Relaxed structures: Fm-3m Al(110) on Fd-3m YIr2(110)

11 cells of Al(110) on 3 of YIr2(110), with [3-3-2] along [1-1-2]; the film is strained by −1.4% and −1.4% in the plane and +1.6% along its normal. The learned potential PET-MAD placed the film on the substrate, for up to three pairs of terminations. DFT then relaxed up to 6 Å on each side of the interface, with the rest of the substrate held and the rest of the film rigid, and the same atoms of each slab alone.

The interface (Al99Ir60Y30), relaxed in r2SCAN+rVV10:
189
Lattice="5.3129 7.5136 0 -10.6258 7.5136 0 0 0 38.4" pbc="T T F"
Y 0.009 2.041 6.884
Y -7.96 7.357 6.885
Y -2.647 7.357 6.885
Y 2.666 7.357 6.885
Y -5.304 9.554 6.884
Y 0.009 9.554 6.884
Ir -6.632 4.692 7.066
Ir -3.978 4.7 7.066
Ir -1.319 4.692 7.066
Ir 1.335 4.7 7.066
Ir -6.632 12.206 7.066
Ir -3.978 12.213 7.066
Ir -2.653 2.734 8.029
Ir -5.311 6.66 8.025
Ir 0.002 6.66 8.025
Ir -7.966 10.248 8.029
Ir -2.653 10.248 8.029
Ir -5.311 14.174 8.025
Ir -1.326 0.94 9.464
Y -5.309 3.767 9.537
Y 0.003 3.767 9.537
Y -2.653 5.625 9.536
Y 2.66 5.625 9.536
Ir -9.294 8.451 9.463
Ir -6.639 8.454 9.464
Ir -3.981 8.451 9.463
Ir -1.327 8.454 9.464
Ir 1.332 8.451 9.463
Y -5.309 11.28 9.537
Y -2.653 13.139 9.536
Ir -2.655 2.808 10.757
Ir -5.312 6.583 10.756
Ir 0.001 6.583 10.756
Ir -7.968 10.322 10.757
Ir -2.655 10.322 10.757
Ir -5.312 14.097 10.756
Y 0 1.878 12.114
Ir -6.641 4.696 12.114
Ir -3.985 4.696 12.114
Ir -1.328 4.696 12.114
Ir 1.328 4.696 12.114
Y -7.969 7.514 12.114
Y -2.656 7.514 12.114
Y 2.656 7.514 12.114
Y -5.313 9.392 12.114
Y 0 9.392 12.114
Ir -6.641 12.21 12.114
Ir -3.985 12.21 12.114
Ir -2.656 2.818 13.443
Ir -5.313 6.574 13.443
Ir 0 6.574 13.443
Ir -7.969 10.331 13.443
Ir -2.657 10.331 13.443
Ir -5.313 14.088 13.443
Ir -1.327 0.948 14.719
Y -5.298 3.782 14.748
Y -0.008 3.758 14.717
Y 2.644 5.611 14.746
Y -5.334 11.258 14.748
Y -2.665 13.116 14.717
Y -2.659 5.637 14.77
Ir -9.29 8.432 14.771
Ir -6.629 8.445 14.759
Ir -3.971 8.446 14.794
Ir -1.321 8.462 14.78
Ir 1.316 8.48 14.767
Ir 0.011 6.518 16.04
Ir -5.394 14.059 16.044
Ir -2.61 2.853 16.054
Ir -5.263 6.514 16.087
Ir -2.601 10.341 16.069
Ir -7.983 10.382 16.079
Ir -4.05 12.178 17.241
Y 0.109 1.908 17.336
Y -7.906 7.465 17.251
Y 2.644 7.529 17.265
Y -5.305 9.361 17.323
Y 0.037 9.426 17.315
Ir -4.001 4.575 17.439
Ir -6.687 4.727 17.385
Ir -1.341 4.731 17.374
Ir 1.264 4.685 17.354
Y -2.616 7.459 17.457
Ir -6.717 12.169 17.61
Al -5.331 13.887 18.601
Ir -2.375 2.642 18.917
Ir -2.946 10.39 18.927
Ir -5.108 6.598 19.058
Al -5.459 4.054 19.43
Ir -8.06 10.402 19.425
Al -2.688 12.97 19.375
Al 0.001 3.972 19.476
Al -2.696 5.262 19.5
Al 2.283 5.523 19.459
Ir -0.245 6.666 19.532
Al -5.598 11.184 19.633
Ir -9.153 7.741 19.884
Al -0.932 0.903 19.997
Al -6.692 8.228 20.035
Al -1.339 8.964 19.977
Al 1.512 8.459 20.069
Al -4.05 8.537 20.255
Al -3.442 11.099 21.282
Al -2 2.804 21.368
Al -4.987 5.886 21.448
Al 2.836 4.164 21.622
Al -0.98 5.234 21.632
Al 3.147 6.801 21.714
Al -8.44 9.205 21.72
Al -8.82 6.287 21.788
Al 0.036 10.489 21.803
Al -0.362 7.677 21.866
Al -5.638 9.861 22.366
Al -0.073 0.62 22.676
Al -2.841 6.836 22.933
Al -2.263 9.402 22.934
Al -5.61 12.622 22.863
Al 0.472 3.321 22.962
Al -6.626 7.474 23.036
Al 1.714 8.777 23.045
Al -1.727 12.215 23.043
Al -3.275 4.189 23.087
Al 1.16 5.937 23.201
Al -1.54 2.291 24.444
Al 2.854 4.24 24.431
Al -8.854 6.394 24.448
Al -4.472 8.455 24.442
Al -8.357 9.11 24.428
Al -3.978 11.12 24.39
Al -1.103 5.047 24.486
Al -4.947 5.763 24.46
Al 3.351 7.04 24.463
Al -0.578 7.77 24.516
Al -0.09 10.478 24.5
Al 0.136 0.577 25.903
Al 0.619 3.309 25.903
Al -3.245 3.992 25.903
Al 1.102 6.041 25.903
Al -2.762 6.724 25.903
Al -6.626 7.407 25.903
Al 1.585 8.774 25.903
Al -2.279 9.456 25.903
Al -6.143 10.14 25.903
Al -1.796 12.189 25.903
Al -5.66 12.872 25.903
Al -1.556 2.282 27.357
Al 2.791 4.331 27.357
Al -1.073 5.014 27.357
Al -4.937 5.697 27.357
Al -8.801 6.38 27.357
Al 3.274 7.064 27.357
Al -0.59 7.746 27.357
Al -4.454 8.43 27.357
Al -8.318 9.113 27.357
Al -0.107 10.479 27.357
Al -3.971 11.162 27.357
Al 0.137 0.572 28.751
Al 0.62 3.304 28.751
Al -3.244 3.987 28.751
Al 1.103 6.036 28.751
Al -2.761 6.719 28.751
Al -6.625 7.402 28.751
Al 1.586 8.768 28.751
Al -2.278 9.451 28.751
Al -6.142 10.134 28.751
Al -1.795 12.184 28.751
Al -5.659 12.867 28.751
Al -1.554 2.274 30.227
Al 2.793 4.323 30.227
Al -1.071 5.006 30.227
Al -4.935 5.689 30.227
Al -8.799 6.372 30.227
Al 3.276 7.055 30.227
Al -0.588 7.738 30.227
Al -4.452 8.421 30.227
Al -8.316 9.104 30.227
Al -0.105 10.47 30.227
Al -3.969 11.153 30.227
Al 0.136 0.564 31.581
Al 0.619 3.296 31.581
Al -3.245 3.979 31.581
Al 1.102 6.028 31.581
Al -2.762 6.711 31.581
Al -6.626 7.394 31.581
Al 1.585 8.761 31.581
Al -2.279 9.444 31.581
Al -6.143 10.127 31.581
Al -1.796 12.176 31.581
Al -5.66 12.859 31.581

The strained slab of Fm-3m Al(110) alone (Al99), relaxed in r2SCAN+rVV10:
99
Lattice="5.3129 7.5136 0 -10.6258 7.5136 0 0 0 25.6" pbc="T T F"
Al 0.145 0.578 7.116
Al 0.628 3.31 7.116
Al -3.236 3.993 7.117
Al 1.111 6.042 7.116
Al -2.753 6.725 7.116
Al -6.617 7.408 7.116
Al 1.594 8.774 7.116
Al -2.27 9.457 7.116
Al -6.134 10.14 7.116
Al -1.787 12.19 7.116
Al -5.651 12.872 7.117
Al -1.545 2.286 8.478
Al 2.802 4.335 8.479
Al -1.062 5.019 8.478
Al -4.926 5.701 8.479
Al -8.79 6.385 8.479
Al 3.285 7.068 8.478
Al -0.579 7.751 8.478
Al -4.443 8.434 8.479
Al -8.307 9.117 8.478
Al -0.096 10.483 8.478
Al -3.96 11.166 8.479
Al 0.146 0.581 9.922
Al 0.629 3.313 9.922
Al -3.235 3.996 9.922
Al 1.112 6.045 9.922
Al -2.752 6.728 9.922
Al -6.616 7.411 9.922
Al 1.595 8.777 9.922
Al -2.269 9.46 9.922
Al -6.133 10.143 9.922
Al -1.786 12.193 9.922
Al -5.65 12.876 9.922
Al -1.544 2.291 11.353
Al 2.802 4.34 11.353
Al -1.061 5.023 11.353
Al -4.926 5.706 11.353
Al -8.789 6.389 11.353
Al 3.285 7.072 11.353
Al -0.579 7.755 11.353
Al -4.443 8.438 11.353
Al -8.307 9.121 11.353
Al -0.096 10.488 11.353
Al -3.959 11.171 11.353
Al 0.146 0.586 12.794
Al 0.629 3.318 12.794
Al -3.235 4.001 12.794
Al 1.112 6.051 12.794
Al -2.752 6.734 12.794
Al -6.616 7.417 12.794
Al 1.595 8.783 12.794
Al -2.269 9.466 12.794
Al -6.133 10.149 12.794
Al -1.786 12.198 12.794
Al -5.65 12.881 12.794
Al -1.545 2.291 14.248
Al 2.801 4.341 14.248
Al -1.062 5.024 14.248
Al -4.926 5.707 14.248
Al -8.79 6.39 14.248
Al 3.284 7.073 14.248
Al -0.579 7.756 14.248
Al -4.443 8.439 14.248
Al -8.307 9.122 14.248
Al -0.096 10.488 14.248
Al -3.96 11.171 14.248
Al 0.147 0.581 15.642
Al 0.63 3.313 15.642
Al -3.233 3.996 15.642
Al 1.113 6.045 15.642
Al -2.75 6.728 15.642
Al -6.614 7.412 15.642
Al 1.596 8.778 15.642
Al -2.268 9.461 15.642
Al -6.131 10.144 15.642
Al -1.784 12.193 15.642
Al -5.648 12.876 15.642
Al -1.544 2.283 17.118
Al 2.803 4.332 17.118
Al -1.061 5.015 17.118
Al -4.925 5.698 17.118
Al -8.789 6.381 17.118
Al 3.286 7.064 17.118
Al -0.578 7.747 17.118
Al -4.442 8.431 17.118
Al -8.306 9.114 17.118
Al -0.095 10.48 17.118
Al -3.959 11.163 17.118
Al 0.147 0.573 18.472
Al 0.63 3.305 18.472
Al -3.234 3.988 18.472
Al 1.113 6.038 18.472
Al -2.751 6.721 18.472
Al -6.615 7.404 18.472
Al 1.596 8.77 18.472
Al -2.268 9.453 18.472
Al -6.132 10.136 18.472
Al -1.785 12.185 18.472
Al -5.649 12.868 18.472

The interface (Al99Ir60Y30), relaxed in r2SCAN+rVV10:
189
Lattice="5.3129 7.5136 0 -10.6258 7.5136 0 0 0 40.32" pbc="T T F"
Ir -2.642 2.951 7.388
Ir -7.955 10.465 7.388
Ir -2.642 10.465 7.388
Y 0.003 3.569 8.356
Y -5.31 11.083 8.356
Y 0.003 11.083 8.356
Y -7.966 5.704 8.47
Y -2.654 5.704 8.47
Y 2.659 5.704 8.47
Ir -9.291 8.445 8.697
Ir -6.637 8.445 8.697
Ir -3.978 8.445 8.697
Ir -1.324 8.445 8.697
Ir 1.335 8.445 8.697
Ir 3.989 8.445 8.697
Ir -5.311 6.498 9.707
Ir 0.002 6.498 9.707
Ir -5.311 14.012 9.707
Ir -2.655 2.82 9.925
Ir -7.968 10.334 9.925
Ir -2.655 10.334 9.925
Y -0.002 1.883 11.199
Ir -6.628 4.69 11.151
Ir -3.997 4.687 11.158
Ir -1.315 4.69 11.151
Ir 1.316 4.687 11.158
Y -7.971 7.486 11.201
Y -2.658 7.486 11.201
Y 2.655 7.486 11.201
Y -5.315 9.396 11.199
Y -0.002 9.396 11.199
Ir -6.628 12.204 11.151
Ir -3.997 12.201 11.158
Ir -2.656 2.826 12.533
Ir -5.313 6.569 12.474
Ir 0 6.569 12.474
Ir -7.969 10.339 12.533
Ir -2.656 10.339 12.533
Ir -5.313 14.082 12.474
Ir -1.328 0.939 13.835
Y -5.313 3.757 13.835
Y 0 3.757 13.835
Y -7.969 5.635 13.835
Y -2.656 5.635 13.835
Y 2.656 5.635 13.835
Ir -9.298 8.453 13.835
Ir -6.641 8.453 13.835
Ir -3.985 8.453 13.835
Ir -1.328 8.453 13.835
Ir 1.328 8.453 13.835
Y -5.313 11.27 13.835
Ir -5.304 6.552 15.145
Ir 0.015 6.567 15.148
Ir -5.306 14.091 15.144
Ir -2.644 2.782 15.216
Ir -7.983 10.289 15.21
Ir -2.693 10.296 15.195
Y -2.656 7.536 16.45
Y -5.316 9.356 16.441
Y -0.014 9.367 16.446
Ir -6.643 12.229 16.438
Ir -1.338 12.183 16.449
Y 0.019 1.866 16.536
Ir -3.985 4.657 16.451
Ir -1.309 4.692 16.462
Ir 1.345 4.697 16.5
Y -7.956 7.529 16.471
Y 2.673 7.56 16.465
Ir -3.988 12.241 16.497
Ir -5.31 6.551 17.787
Ir -0.02 6.612 17.809
Ir -7.906 10.315 17.819
Ir -2.702 10.303 17.8
Ir -5.309 14.129 17.831
Ir -2.626 2.863 17.877
Y -8.009 5.678 19.02
Y -2.654 5.696 18.972
Y 2.726 5.724 18.971
Y -5.338 11.226 18.994
Y -0.053 11.242 18.989
Y 0.091 3.824 19.081
Ir -3.935 8.377 19.122
Ir 1.412 8.438 19.102
Ir -6.548 8.416 19.2
Ir -9.194 8.484 19.155
Ir -1.252 8.573 19.246
Ir -1.231 1.132 19.54
Al -0.005 6.683 20.42
Al -2.727 2.873 20.472
Al -5.221 6.544 20.519
Al -5.251 14.263 20.462
Ir -7.753 10.406 20.649
Ir -2.894 10.459 20.633
Al 0.618 1.979 21.273
Al 2.599 7.715 21.335
Al -7.835 7.807 21.31
Al -2.682 7.888 21.265
Al -5.231 9.261 21.291
Al -0.509 9.535 21.403
Al 1.954 4.917 21.709
Al -1.512 12.229 21.707
Ir -4.367 4.223 21.755
Al -4.272 12.213 21.781
Al -1.965 5.214 21.869
Al -6.771 10.835 22.894
Al 4.267 6.079 22.968
Al 0.483 6.891 23.038
Al 1.469 9.646 23.064
Al -2.944 10.132 23.076
Al -0.047 3.938 23.157
Al -0.717 1.268 23.251
Al -4.046 6.341 23.258
Al -6.71 6.755 23.537
Al -9.328 7.072 24.144
Al -0.437 11.571 24.093
Al -5.14 8.935 24.167
Al -1.078 8.68 24.29
Al 2.173 5.039 24.412
Al -8.893 9.764 24.369
Al -4.575 11.887 24.4
Al -1.631 5.868 24.462
Al 2.64 7.731 24.52
Al -2.093 3.156 24.632
Al -3.351 7.555 25.745
Al -3.845 4.876 25.826
Al -7.635 5.448 25.762
Al -7.199 8.148 25.824
Al 0.984 9.628 25.815
Al -2.834 10.255 25.771
Al -6.693 10.845 25.768
Al -6.196 13.616 25.814
Al -0.406 1.312 25.907
Al 0.096 4.085 25.909
Al 0.504 6.843 25.861
Al -2.116 3.077 27.279
Al 2.23 5.126 27.279
Al -1.634 5.809 27.279
Al -5.497 6.492 27.279
Al -9.361 7.175 27.279
Al 2.713 7.858 27.279
Al -1.151 8.541 27.279
Al -5.014 9.225 27.279
Al -8.878 9.908 27.279
Al -0.668 11.274 27.279
Al -4.532 11.957 27.279
Al -0.427 1.367 28.733
Al 0.056 4.099 28.733
Al -3.808 4.782 28.733
Al -7.672 5.465 28.733
Al 0.539 6.832 28.733
Al -3.325 7.515 28.733
Al -7.189 8.198 28.733
Al 1.022 9.564 28.733
Al -2.842 10.247 28.733
Al -6.706 10.93 28.733
Al -6.223 13.662 28.733
Al -2.115 3.072 30.127
Al 2.231 5.121 30.127
Al -1.632 5.804 30.127
Al -5.496 6.487 30.127
Al -9.36 7.17 30.127
Al 2.715 7.853 30.127
Al -1.149 8.536 30.127
Al -5.013 9.219 30.127
Al -8.877 9.902 30.127
Al -0.667 11.268 30.127
Al -4.53 11.952 30.127
Al -0.426 1.359 31.603
Al 0.057 4.091 31.603
Al -3.807 4.774 31.603
Al -7.67 5.457 31.603
Al 0.54 6.823 31.603
Al -3.324 7.506 31.603
Al -7.188 8.189 31.603
Al 1.023 9.555 31.603
Al -2.841 10.238 31.603
Al -6.704 10.921 31.603
Al -6.222 13.654 31.603
Al -2.116 3.064 32.958
Al 2.231 5.113 32.958
Al -1.633 5.796 32.958
Al -5.497 6.479 32.958
Al -9.361 7.162 32.958
Al 2.714 7.846 32.958
Al -1.15 8.529 32.958
Al -5.014 9.212 32.958
Al -8.878 9.895 32.958
Al -0.667 11.261 32.958
Al -4.531 11.944 32.958

The interface (Al99Ir60Y30), relaxed in r2SCAN+rVV10:
189
Lattice="5.3129 7.5136 0 -10.6258 7.5136 0 0 0 38.4" pbc="T T F"
Ir -2.647 2.931 6.565
Ir -5.301 6.468 6.562
Ir 0.011 6.468 6.562
Ir -7.96 10.445 6.565
Ir -2.647 10.445 6.565
Ir -5.301 13.981 6.562
Y 0.003 3.662 7.527
Y -7.967 5.728 7.527
Y -2.654 5.728 7.527
Y 2.659 5.728 7.527
Y -5.31 11.175 7.527
Y 0.003 11.175 7.527
Ir -6.639 8.449 7.762
Ir -1.326 8.449 7.762
Ir 3.987 8.449 7.762
Ir -9.29 8.456 7.768
Ir -3.977 8.456 7.768
Ir 1.336 8.456 7.768
Ir -2.655 2.835 9.095
Ir -5.313 6.557 9.092
Ir 0 6.557 9.092
Ir -7.967 10.348 9.095
Ir -2.655 10.348 9.095
Ir -5.313 14.07 9.092
Y -0.001 1.878 10.357
Ir -6.637 4.697 10.363
Ir -3.985 4.693 10.365
Ir -1.324 4.697 10.363
Ir 1.327 4.693 10.365
Y -7.97 7.51 10.356
Y -2.657 7.51 10.356
Y 2.656 7.51 10.356
Y -5.314 9.392 10.357
Y -0.001 9.392 10.357
Ir -6.637 12.21 10.363
Ir -3.985 12.207 10.365
Ir -2.656 2.818 11.739
Ir -5.313 6.574 11.739
Ir 0 6.574 11.739
Ir -7.969 10.331 11.739
Ir -2.657 10.331 11.739
Ir -5.313 14.088 11.739
Ir -1.328 0.939 13.067
Y -5.313 3.757 13.067
Y 0 3.757 13.067
Y -7.969 5.635 13.067
Y -2.656 5.635 13.067
Y 2.656 5.635 13.067
Ir -9.298 8.453 13.067
Ir -6.641 8.453 13.067
Ir -3.985 8.453 13.067
Ir -1.328 8.453 13.067
Ir 1.328 8.453 13.067
Y -5.313 11.27 13.067
Ir -2.658 2.79 14.425
Ir -5.302 6.604 14.42
Ir -0.005 6.61 14.425
Ir -7.968 10.317 14.413
Ir -2.659 10.309 14.44
Ir -5.324 14.105 14.443
Y 0.003 1.828 15.667
Ir -6.637 4.707 15.703
Ir -3.987 4.685 15.706
Ir -1.326 4.702 15.683
Ir 1.338 4.724 15.7
Y -7.978 7.536 15.716
Y 2.645 7.536 15.709
Y -2.66 7.567 15.695
Y -5.324 9.386 15.701
Y -0.013 9.371 15.725
Ir -6.647 12.203 15.727
Ir -3.981 12.21 15.724
Ir -2.654 2.801 17.048
Ir -5.296 6.596 17.023
Ir -8.01 10.329 17.047
Ir -0.012 6.589 17.064
Ir -2.647 10.37 17.096
Ir -5.316 14.082 17.092
Y 0.018 3.681 18.151
Y -2.636 5.696 18.202
Y -7.979 5.67 18.297
Y 2.646 5.731 18.315
Y 0 11.226 18.306
Y -5.343 11.258 18.268
Ir -6.676 8.42 18.429
Ir 3.971 8.433 18.429
Ir -4.036 8.542 18.429
Ir -1.375 8.438 18.542
Ir 1.293 8.51 18.587
Ir -9.312 8.363 18.672
Al -5.297 6.597 19.544
Al -2.604 2.871 19.612
Al 0.005 6.535 19.628
Al -7.986 10.278 19.56
Al -2.699 10.37 19.729
Al -5.35 14.098 19.781
Al -2.915 7.762 20.524
Al -0.076 1.697 20.585
Al 2.718 7.91 20.613
Al -0.105 9.07 20.61
Al -5.415 9.265 20.558
Al -7.86 7.684 20.674
Al -3.702 4.903 20.943
Al -6.664 12.048 20.892
Al -0.74 4.329 21.002
Al -6.584 4.784 21.043
Al -4.022 12.284 21.316
Al 1.738 5.791 21.728
Al 1.857 3.089 22.037
Al -1.152 6.675 22.147
Al -5.218 6.996 22.136
Al -2.572 2.617 22.36
Al 0.155 10.696 22.667
Al 4.703 6.763 22.782
Al 0.983 8.07 23.028
Al -6.949 8.86 23.126
Al -7.596 6.184 23.167
Al -3.089 8.237 23.247
Al -2.59 10.896 23.159
Al -0.17 1.925 23.301
Al -6.445 11.576 23.391
Al 0.169 4.709 23.495
Al -3.526 5.319 23.478
Al 2.457 5.875 24.567
Al -4.317 12.647 24.643
Al -9.157 7.816 24.675
Al 2.986 8.525 24.724
Al -0.916 9.25 24.735
Al -4.778 9.895 24.681
Al 1.983 3.04 24.769
Al -1.909 3.675 24.824
Al -5.833 4.502 24.801
Al -1.408 6.543 24.797
Al -5.292 7.201 24.77
Al -0.208 2.053 26.191
Al 0.275 4.785 26.191
Al -3.589 5.468 26.191
Al -7.453 6.151 26.191
Al 4.622 6.834 26.191
Al 0.758 7.518 26.191
Al -3.106 8.201 26.191
Al -6.97 8.884 26.191
Al 1.241 10.25 26.191
Al -2.623 10.933 26.191
Al -6.487 11.616 26.191
Al 1.964 3.075 27.644
Al -1.9 3.758 27.644
Al -5.764 4.441 27.644
Al 2.447 5.808 27.644
Al -1.417 6.491 27.644
Al -5.281 7.174 27.644
Al -9.145 7.857 27.644
Al 2.93 8.54 27.644
Al -0.934 9.223 27.644
Al -4.798 9.906 27.644
Al -4.315 12.638 27.644
Al -0.207 2.048 29.039
Al 0.276 4.78 29.039
Al -3.588 5.463 29.039
Al -7.452 6.146 29.039
Al 4.623 6.829 29.039
Al 0.759 7.512 29.039
Al -3.105 8.195 29.039
Al -6.969 8.878 29.039
Al 1.242 10.245 29.039
Al -2.622 10.928 29.039
Al -6.486 11.611 29.039
Al 1.965 3.067 30.514
Al -1.898 3.75 30.514
Al -5.762 4.433 30.514
Al 2.448 5.799 30.514
Al -1.416 6.482 30.514
Al -5.279 7.165 30.514
Al -9.143 7.848 30.514
Al 2.931 8.531 30.514
Al -0.932 9.214 30.514
Al -4.796 9.898 30.514
Al -4.313 12.63 30.514
Al -0.208 2.04 31.869
Al 0.275 4.772 31.869
Al -3.589 5.455 31.869
Al -7.453 6.139 31.869
Al 4.622 6.822 31.869
Al 0.758 7.505 31.869
Al -3.106 8.188 31.869
Al -6.97 8.871 31.869
Al 1.241 10.237 31.869
Al -2.623 10.92 31.869
Al -6.487 11.603 31.869
